Relaxed structures from a DFT study of F2 adsorbed on β-Si3N4(0001) with 6.0 F and 6.0 NH per nm²

They can include metastable forms and reference structures, such as a clean host or a free molecule. Learned potentials proposed many of the starting structures, and made any amorphous part.

A slab (F11H27N60Si45), relaxed in r2SCAN+rVV10 with the first 60 atoms held:
143
Lattice="13.1581 0 0 -6.5791 11.3953 0 0 0 25" pbc="T T F"
H 10.907 0.976 5
H 6.859 1.361 5
H 1.971 1.461 5
H 4.328 4.775 5
H 0.28 5.159 5
H 8.55 5.26 5
H -2.251 8.573 5
H 6.859 8.957 5
H 1.971 9.058 5
H 4.546 1.866 5.36
H -0.657 2.727 5.36
H 9.268 3.005 5.359
H -2.033 5.664 5.36
H 5.922 6.525 5.36
H 2.689 6.803 5.359
H 4.546 9.463 5.36
H -0.657 10.323 5.36
H -3.89 10.602 5.359
N 8.772 0 6.197
Si 10.487 0.212 6.197
Si 7.731 1.379 6.197
Si 1.52 2.207 6.197
N -0.203 2.392 6.197
N 4.609 2.426 6.197
N 8.752 2.779 6.197
N 2.193 3.798 6.197
Si 3.908 4.011 6.197
Si 1.152 5.177 6.197
Si 8.099 6.006 6.197
N -1.97 6.225 6.197
N 6.376 6.191 6.197
N 2.173 6.577 6.197
N -4.386 7.597 6.197
Si -2.672 7.809 6.197
Si 7.731 8.975 6.197
Si 1.52 9.804 6.197
N -0.203 9.989 6.197
N 4.609 10.023 6.197
N -4.406 10.375 6.197
N 4.386 0 7.649
N 10.985 1.02 7.649
N 1.97 1.372 7.649
N 6.782 1.406 7.649
Si 5.059 1.591 7.649
Si -1.152 2.42 7.649
Si 9.251 3.586 7.649
N -2.193 3.799 7.649
N 4.406 4.818 7.649
N 0.203 5.205 7.649
N 8.549 5.171 7.649
Si -1.52 5.389 7.649
Si 5.427 6.218 7.649
Si 2.672 7.384 7.649
N 4.386 7.597 7.649
N -2.173 8.617 7.649
N 1.97 8.969 7.649
N 6.782 9.003 7.649
Si 5.059 9.188 7.649
Si -1.152 10.017 7.649
Si -3.908 11.183 7.649
N 8.772 0 9.104
Si 10.488 0.202 9.092
Si 7.738 1.385 9.092
Si 1.51 2.211 9.092
N -0.219 2.387 9.104
N 4.622 2.416 9.104
N 8.755 2.794 9.104
N 2.193 3.798 9.104
Si 3.91 4 9.092
Si 1.16 5.184 9.092
Si 8.089 6.01 9.092
N -1.958 6.214 9.104
N 6.361 6.185 9.104
N 2.176 6.592 9.104
N -4.386 7.597 9.104
Si -2.67 7.799 9.092
Si 7.738 8.982 9.092
Si 1.51 9.808 9.092
N -0.218 9.984 9.104
N 4.621 10.013 9.104
N -4.404 10.391 9.104
N 10.949 1.028 10.536
N 1.994 1.398 10.536
N 6.791 1.372 10.536
N 4.372 4.826 10.536
N 0.213 5.17 10.536
N 8.574 5.197 10.536
N -2.209 8.626 10.536
N 1.997 8.996 10.536
N 6.793 8.968 10.536
Si 5.075 1.589 10.571
Si -1.163 2.406 10.57
Si 9.244 3.602 10.57
Si -1.503 5.387 10.57
Si 5.417 6.204 10.571
Si 2.665 7.4 10.57
Si 5.076 9.186 10.571
Si -1.162 10.003 10.571
Si -3.915 11.198 10.571
N 4.386 0 10.672
N -2.193 3.798 10.672
N 4.386 7.596 10.673
N -0.142 2.352 11.945
N 4.607 2.499 11.945
N 8.687 2.744 11.945
N 6.439 6.151 11.945
N -1.968 6.297 11.944
N 2.107 6.543 11.945
N -0.141 9.947 11.944
N 4.612 10.097 11.945
N -4.47 10.341 11.946
Si 10.464 0.23 11.981
Si 7.727 1.35 11.98
Si 1.545 2.219 11.98
Si 3.884 4.029 11.981
Si 1.146 5.149 11.981
Si 8.126 6.016 11.981
Si -2.693 7.826 11.98
Si 7.727 8.948 11.981
Si 1.546 9.814 11.981
N 8.771 0 12.133
N 2.192 3.799 12.133
N -4.386 7.597 12.134
H 4.589 1.96 12.803
H -0.607 2.591 12.812
H 9.126 3.028 12.812
H -1.939 5.776 12.811
H 5.973 6.388 12.812
H 2.546 6.827 12.812
H 4.639 9.575 12.812
H -0.613 10.163 12.814
H -4.027 10.622 12.812
F 10.923 1.072 13.254
F 6.771 1.332 13.258
F 2.047 1.401 13.254
F 4.343 4.874 13.253
F 0.187 5.126 13.254
F 8.626 5.197 13.254
F -2.229 8.664 13.254
F 6.769 8.925 13.256
F 2.046 8.995 13.255
F 4.77 0.138 14.288
F -2.941 10.969 14.894

A slab (F11H27N60Si45), relaxed in r2SCAN+rVV10 with the first 60 atoms held:
143
Lattice="13.1581 0 0 -6.5791 11.3953 0 0 0 25" pbc="T T F"
H 10.907 0.976 5
H 6.859 1.361 5
H 1.971 1.461 5
H 4.328 4.775 5
H 0.28 5.159 5
H 8.55 5.26 5
H -2.251 8.573 5
H 6.859 8.957 5
H 1.971 9.058 5
H 4.546 1.866 5.36
H -0.657 2.727 5.36
H 9.268 3.005 5.359
H -2.033 5.664 5.36
H 5.922 6.525 5.36
H 2.689 6.803 5.359
H 4.546 9.463 5.36
H -0.657 10.323 5.36
H -3.89 10.602 5.359
N 8.772 0 6.197
Si 10.487 0.212 6.197
Si 7.731 1.379 6.197
Si 1.52 2.207 6.197
N -0.203 2.392 6.197
N 4.609 2.426 6.197
N 8.752 2.779 6.197
N 2.193 3.798 6.197
Si 3.908 4.011 6.197
Si 1.152 5.177 6.197
Si 8.099 6.006 6.197
N -1.97 6.225 6.197
N 6.376 6.191 6.197
N 2.173 6.577 6.197
N -4.386 7.597 6.197
Si -2.672 7.809 6.197
Si 7.731 8.975 6.197
Si 1.52 9.804 6.197
N -0.203 9.989 6.197
N 4.609 10.023 6.197
N -4.406 10.375 6.197
N 4.386 0 7.649
N 10.985 1.02 7.649
N 1.97 1.372 7.649
N 6.782 1.406 7.649
Si 5.059 1.591 7.649
Si -1.152 2.42 7.649
Si 9.251 3.586 7.649
N -2.193 3.799 7.649
N 4.406 4.818 7.649
N 0.203 5.205 7.649
N 8.549 5.171 7.649
Si -1.52 5.389 7.649
Si 5.427 6.218 7.649
Si 2.672 7.384 7.649
N 4.386 7.597 7.649
N -2.173 8.617 7.649
N 1.97 8.969 7.649
N 6.782 9.003 7.649
Si 5.059 9.188 7.649
Si -1.152 10.017 7.649
Si -3.908 11.183 7.649
N 8.772 0 9.104
Si 10.489 0.202 9.093
Si 7.739 1.385 9.093
Si 1.508 2.21 9.092
N -0.218 2.387 9.105
N 4.621 2.416 9.105
N 8.756 2.794 9.104
N 2.193 3.799 9.115
Si 3.911 4 9.093
Si 1.159 5.186 9.092
Si 8.089 6.009 9.092
N -1.957 6.215 9.104
N 6.361 6.184 9.104
N 2.177 6.592 9.105
N -4.386 7.597 9.103
Si -2.67 7.8 9.092
Si 7.738 8.982 9.092
Si 1.51 9.808 9.093
N -0.218 9.985 9.104
N 4.62 10.013 9.104
N -4.404 10.391 9.104
N 10.951 1.028 10.536
N 1.995 1.398 10.535
N 6.792 1.373 10.536
N 4.371 4.827 10.535
N 0.213 5.17 10.535
N 8.575 5.196 10.535
N -2.209 8.627 10.535
N 1.994 8.994 10.536
N 6.791 8.967 10.535
Si 5.077 1.589 10.573
Si -1.162 2.406 10.572
Si 9.244 3.601 10.571
Si -1.505 5.388 10.571
Si 5.419 6.207 10.571
Si 2.665 7.4 10.572
Si 5.076 9.186 10.571
Si -1.161 10.003 10.571
Si -3.913 11.196 10.571
N 4.386 0.001 10.673
N -2.192 3.798 10.673
N 4.385 7.596 10.673
N -0.139 2.356 11.948
N 4.609 2.5 11.948
N 8.687 2.743 11.945
N 6.442 6.154 11.943
N -1.971 6.3 11.942
N 2.11 6.54 11.948
N -0.141 9.95 11.945
N 4.611 10.097 11.945
N -4.471 10.337 11.942
Si 10.464 0.23 11.983
Si 7.726 1.35 11.982
Si 1.544 2.202 11.984
Si 3.9 4.034 11.984
Si 1.135 5.159 11.984
Si 8.128 6.016 11.981
Si -2.695 7.83 11.981
Si 7.725 8.945 11.981
Si 1.546 9.814 11.982
N 8.772 0 12.132
N 2.193 3.799 12.147
N -4.386 7.597 12.131
H 4.625 1.978 12.816
H -0.6 2.603 12.816
H 9.125 3.029 12.813
H -1.939 5.781 12.811
H 5.976 6.386 12.811
H 2.554 6.816 12.815
H 4.639 9.575 12.813
H -0.607 10.186 12.813
H -4.036 10.623 12.811
F 2.056 1.369 13.235
F 4.366 4.895 13.235
F 0.157 5.133 13.236
F 10.925 1.075 13.252
F 6.765 1.327 13.252
F 8.627 5.196 13.252
F -2.234 8.672 13.252
F 6.765 8.923 13.252
F 2.047 8.993 13.252
F 2.195 3.8 14.472
F 2.197 3.802 15.944

A slab (F11H27N60Si45), relaxed in r2SCAN+rVV10 with the first 60 atoms held:
143
Lattice="13.1581 0 0 -6.5791 11.3953 0 0 0 25" pbc="T T F"
H 10.907 0.976 5
H 6.859 1.361 5
H 1.971 1.461 5
H 4.328 4.775 5
H 0.28 5.159 5
H 8.55 5.26 5
H -2.251 8.573 5
H 6.859 8.957 5
H 1.971 9.058 5
H 4.546 1.866 5.36
H -0.657 2.727 5.36
H 9.268 3.005 5.359
H -2.033 5.664 5.36
H 5.922 6.525 5.36
H 2.689 6.803 5.359
H 4.546 9.463 5.36
H -0.657 10.323 5.36
H -3.89 10.602 5.359
N 8.772 0 6.197
Si 10.487 0.212 6.197
Si 7.731 1.379 6.197
Si 1.52 2.207 6.197
N -0.203 2.392 6.197
N 4.609 2.426 6.197
N 8.752 2.779 6.197
N 2.193 3.798 6.197
Si 3.908 4.011 6.197
Si 1.152 5.177 6.197
Si 8.099 6.006 6.197
N -1.97 6.225 6.197
N 6.376 6.191 6.197
N 2.173 6.577 6.197
N -4.386 7.597 6.197
Si -2.672 7.809 6.197
Si 7.731 8.975 6.197
Si 1.52 9.804 6.197
N -0.203 9.989 6.197
N 4.609 10.023 6.197
N -4.406 10.375 6.197
N 4.386 0 7.649
N 10.985 1.02 7.649
N 1.97 1.372 7.649
N 6.782 1.406 7.649
Si 5.059 1.591 7.649
Si -1.152 2.42 7.649
Si 9.251 3.586 7.649
N -2.193 3.799 7.649
N 4.406 4.818 7.649
N 0.203 5.205 7.649
N 8.549 5.171 7.649
Si -1.52 5.389 7.649
Si 5.427 6.218 7.649
Si 2.672 7.384 7.649
N 4.386 7.597 7.649
N -2.173 8.617 7.649
N 1.97 8.969 7.649
N 6.782 9.003 7.649
Si 5.059 9.188 7.649
Si -1.152 10.017 7.649
Si -3.908 11.183 7.649
N 8.771 0.019 9.101
Si 10.493 0.21 9.096
Si 7.729 1.403 9.099
Si 1.526 2.225 9.086
N -0.206 2.39 9.098
N 4.605 2.406 9.092
N 8.755 2.803 9.111
N 2.209 3.808 9.089
Si 1.165 5.183 9.094
Si 8.079 6.009 9.095
N -1.951 6.21 9.11
N 6.358 6.202 9.108
N 2.165 6.599 9.1
N -4.386 7.597 9.1
Si -2.669 7.791 9.09
Si 7.731 8.978 9.093
Si 1.516 9.82 9.085
N -0.21 9.98 9.094
N 4.618 10.018 9.103
N -4.419 10.391 9.099
Si 3.938 4.015 9.152
N 10.966 1.038 10.539
N 2.024 1.413 10.53
N 6.768 1.389 10.542
Si 5.034 1.558 10.547
N 0.233 5.141 10.541
N 8.582 5.21 10.543
N -2.202 8.611 10.533
N 2.001 9.025 10.527
N 6.783 8.965 10.533
Si -1.136 2.421 10.577
Si 9.252 3.612 10.58
N 4.425 4.771 10.602
Si -1.483 5.379 10.58
Si 5.384 6.194 10.594
Si 2.64 7.41 10.573
N 4.354 7.597 10.643
Si 5.058 9.17 10.57
Si -1.154 9.985 10.557
Si -3.911 11.19 10.562
N -2.195 11.35 10.594
N -2.184 3.798 10.662
N 4.363 2.263 11.932
N -0.075 2.385 11.915
N 8.694 2.75 11.945
N -1.953 6.293 11.946
N 6.446 6.321 11.927
N 1.994 6.631 11.931
N -0.142 9.964 11.932
N 4.595 10.093 11.937
N -4.475 10.34 11.926
Si 10.461 0.238 11.984
Si 7.71 1.371 11.994
Si 1.645 2.289 12.002
Si 1.207 5.133 12.002
Si 8.108 6.043 11.986
Si -2.68 7.821 11.992
Si 7.721 8.937 11.987
Si 1.548 9.834 11.982
N 8.768 0.024 12.114
N -4.366 7.608 12.126
N 2.283 3.842 12.168
Si 4.078 3.943 12.648
H 4.643 1.721 12.75
H -0.543 2.486 12.809
H 8.968 3.151 12.834
F 5.743 3.949 12.833
H -1.753 5.838 12.83
H 5.938 6.14 12.791
H 2.548 6.815 12.761
H 4.668 9.588 12.813
H -0.623 10.129 12.809
H -4.214 10.758 12.812
F 4.035 5.536 13.126
F 10.959 1.068 13.245
F 1.984 1.353 13.244
F 0.179 5.122 13.23
F 6.757 1.324 13.258
F 8.569 5.202 13.253
F -2.195 8.656 13.254
F 2.04 9.037 13.263
F 6.791 8.992 13.271
F 3.811 3.335 14.14
